Relaxed point defects in TaW (Cmmm)

Each is one defect in a periodic cell, named by the atoms that it adds and removes. Nearby atoms may have rearranged, and its site needn't be the most stable one. Unless it was free, the lattice is the bulk crystal's, which may come from another functional.

One interstitial H atom (HTa16W16), relaxed in r2SCAN with the lattice free:
33
Lattice="0 -0.0006 -9.0679 -6.4502 -4.6144 -4.5343 -6.4502 4.6144 4.5343" pbc="T T T"
W -6.442 -2.311 -11.335
Ta -8.059 -2.309 -9.082
Ta -4.826 -2.31 -9.079
Ta -3.225 -0.008 -9.069
W -6.391 -2.286 -6.82
W -11.288 0.003 -6.808
W -8.059 0.012 -6.808
W -4.829 0.003 -6.808
W -1.609 -0.004 -6.805
W -9.672 2.293 -6.81
W -6.446 2.293 -6.81
W -3.225 2.304 -6.8
H -8.059 -2.906 -6.315
Ta -8.059 -2.299 -4.494
Ta -4.83 -2.31 -4.541
Ta -9.671 -0.004 -4.536
Ta -6.446 -0.004 -4.536
Ta -3.221 -0.004 -4.541
Ta -8.059 2.3 -4.533
Ta -4.842 2.304 -4.545
Ta -6.442 4.607 -4.535
W -1.609 -0.074 -2.286
W -11.283 -0.007 -2.274
W -8.059 -0.006 -2.27
W -4.835 -0.007 -2.274
W -9.668 2.306 -2.275
W -6.449 2.306 -2.275
W -3.276 2.328 -2.286
Ta -9.671 -0.004 -0.011
Ta -6.446 -0.004 -0.011
Ta -8.059 2.3 -0.011
Ta -4.837 2.304 -0.007
Ta -6.446 4.611 -0.007

One interstitial C atom (CTa32W32), relaxed in r2SCAN with the lattice free:
65
Lattice="6.5045 0 9.0666 6.5045 0 -9.0666 -6.5045 9.1845 0" pbc="T T T"
Ta 1.629 6.877 -9.061
W 6.505 2.285 -6.808
W 1.629 4.588 -6.798
W 3.259 6.877 -6.798
W 1.629 9.167 -6.798
Ta 1.692 2.285 -4.585
Ta 4.882 2.285 -4.554
Ta 8.072 2.285 -4.585
Ta 0.025 4.573 -4.53
Ta 3.274 4.593 -4.544
Ta 6.489 4.593 -4.544
Ta 1.629 6.877 -4.535
Ta -0.015 9.161 -4.544
Ta 3.234 9.181 -4.53
W 0.344 2.285 -2.264
W 3.311 2.285 -2.264
W 6.452 2.285 -2.264
W 9.419 2.285 -2.264
W 1.684 4.616 -2.264
W 4.882 4.596 -2.264
W 8.08 4.616 -2.264
W 0 6.868 -2.264
W 3.259 6.886 -2.264
W 6.504 6.886 -2.264
W -4.821 9.138 -2.264
W 1.575 9.138 -2.264
W -1.623 9.158 -2.264
Ta 4.882 2.285 0.025
Ta 0.025 4.573 0.001
Ta 3.274 4.593 0.015
Ta 6.489 4.593 0.015
Ta 9.738 4.573 0.001
Ta -1.623 6.858 0
Ta 1.629 6.877 0.006
Ta 4.882 6.896 0
Ta -6.479 9.181 0.001
Ta -3.23 9.161 0.015
Ta -0.015 9.161 0.015
Ta 3.234 9.181 0.001
Ta 1.692 2.285 0.056
Ta 8.072 2.285 0.056
W 3.258 2.285 2.279
W 6.505 2.285 2.279
W 9.763 2.285 2.259
W -1.623 4.58 2.255
W 1.629 4.588 2.269
W 4.882 4.58 2.283
W 0 6.877 2.269
W 3.259 6.877 2.269
W 6.505 6.877 2.269
W -1.623 9.174 2.283
W 1.629 9.167 2.269
W 4.882 9.174 2.255
Ta 3.234 4.573 4.537
Ta -1.623 6.896 4.538
Ta 1.629 6.877 4.532
Ta 4.882 6.858 4.538
Ta 0.025 9.181 4.537
Ta 3.274 9.161 4.523
Ta 4.882 2.285 4.579
W 4.882 0.038 6.802
C 4.882 2.285 6.802
W 4.882 4.531 6.802
W 3.259 6.868 6.802
Ta 4.882 2.285 9.025

One interstitial N atom (NTa32W32), relaxed in r2SCAN with the lattice free:
65
Lattice="6.5018 0 9.065 6.5018 0 -9.065 -6.5018 9.1826 0" pbc="T T T"
W 1.629 4.584 -6.797
W 3.257 6.876 -6.797
W 1.629 9.168 -6.797
Ta 1.686 2.284 -4.576
Ta 4.88 2.284 -4.554
Ta 8.074 2.284 -4.576
Ta 0.024 4.573 -4.529
Ta 3.272 4.59 -4.542
Ta 6.488 4.59 -4.542
Ta 1.629 6.876 -4.532
Ta -0.014 9.161 -4.542
Ta 3.233 9.178 -4.529
W 0.328 2.284 -2.264
W 3.309 2.284 -2.264
W 6.45 2.284 -2.264
W 9.431 2.284 -2.264
W 1.679 4.608 -2.264
W 4.88 4.592 -2.264
W 8.08 4.608 -2.264
W -0.002 6.868 -2.264
W 3.259 6.884 -2.264
W 6.5 6.884 -2.264
W -4.823 9.143 -2.264
W 1.578 9.143 -2.264
W -1.622 9.159 -2.264
Ta 1.686 2.284 0.048
Ta 4.88 2.284 0.026
Ta 8.074 2.284 0.048
Ta 0.024 4.573 0.001
Ta 3.272 4.59 0.014
Ta 6.488 4.59 0.014
Ta 9.735 4.573 0.001
Ta -1.622 6.859 0.001
Ta 1.629 6.876 0.004
Ta 4.88 6.892 0.001
Ta 8.131 6.876 0.004
Ta -6.477 9.178 0.001
Ta -3.23 9.161 0.014
Ta -0.014 9.161 0.014
Ta 3.233 9.178 0.001
W 0 2.284 2.256
W 3.258 2.284 2.281
W 6.502 2.284 2.281
W 9.76 2.284 2.256
W -1.622 4.576 2.252
W 1.629 4.584 2.268
W 4.88 4.576 2.285
W 0 6.876 2.268
W 3.257 6.876 2.268
W 6.502 6.876 2.268
W -1.622 9.175 2.285
W 1.629 9.168 2.268
W 4.88 9.175 2.252
Ta 3.233 4.573 4.536
Ta -1.622 6.892 4.536
Ta 1.629 6.876 4.533
Ta 4.88 6.859 4.536
Ta 0.024 9.178 4.536
Ta 3.272 9.161 4.523
Ta 4.88 2.284 4.596
W 4.88 0.018 6.801
N 4.88 2.284 6.801
W 4.88 4.551 6.801
W 3.259 6.868 6.801
Ta 4.88 2.284 9.006

One interstitial He atom (HeTa32W32), relaxed in r2SCAN with the lattice free:
65
Lattice="6.4608 0.0055 9.0692 6.4608 0.0055 -9.0692 -6.453 9.2171 0" pbc="T T T"
Ta 3.223 4.627 -9.065
Ta 4.793 2.371 -8.987
Ta 0.062 9.161 -8.987
W 3.22 2.314 -6.791
W 0.007 6.911 -6.799
W -1.611 9.22 -6.793
Ta 1.632 2.315 -4.553
Ta 3.223 9.218 -4.553
Ta 3.233 0.002 -4.537
Ta 6.455 0.005 -4.531
Ta 4.853 2.31 -4.531
Ta 0.005 4.619 -4.546
Ta 3.242 4.615 -4.542
Ta 1.613 6.917 -4.542
W 4.843 0.006 -2.269
W 8.062 0.006 -2.27
W 3.246 2.309 -2.27
W 6.465 2.31 -2.269
W 0.076 2.411 -2.342
W -1.613 4.625 -2.269
W 1.631 4.627 -2.276
W 4.854 4.612 -2.27
W 0.001 6.92 -2.27
W 3.225 6.905 -2.276
W 6.468 6.907 -2.269
W 4.779 9.121 -2.342
W -4.829 9.214 -2.275
Ta 3.24 0.004 -0.004
Ta 1.638 2.317 0.006
Ta 4.851 2.311 -0.002
Ta 8.068 2.312 -0.004
Ta 0.005 4.619 0.004
Ta 3.24 4.616 0.004
Ta 6.462 4.614 0
Ta -4.828 6.9 0.004
Ta -1.607 6.919 0
Ta 1.616 6.916 0.004
Ta 4.85 6.913 0.004
Ta 0.004 9.221 -0.002
Ta 3.218 9.215 0.006
W 0.006 2.307 2.276
W 3.237 2.31 2.268
W 6.46 2.312 2.263
W -1.612 4.616 2.271
W 1.619 4.615 2.269
W 4.849 4.615 2.267
W 8.075 4.621 2.267
W -3.22 6.912 2.267
W 0.007 6.918 2.267
W 3.236 6.918 2.269
W -4.825 9.212 2.278
W -1.605 9.22 2.263
W 1.619 9.222 2.268
Ta 6.461 0.005 4.527
Ta 1.614 2.308 4.532
Ta 4.847 2.31 4.527
Ta 0.008 4.61 4.533
Ta 3.236 4.613 4.532
Ta -1.611 6.908 4.523
Ta 1.619 6.919 4.532
Ta 4.847 6.922 4.533
W 3.223 2.313 6.795
W 1.617 4.614 6.798
W 3.239 6.918 6.798
He 5.654 1.158 7.956
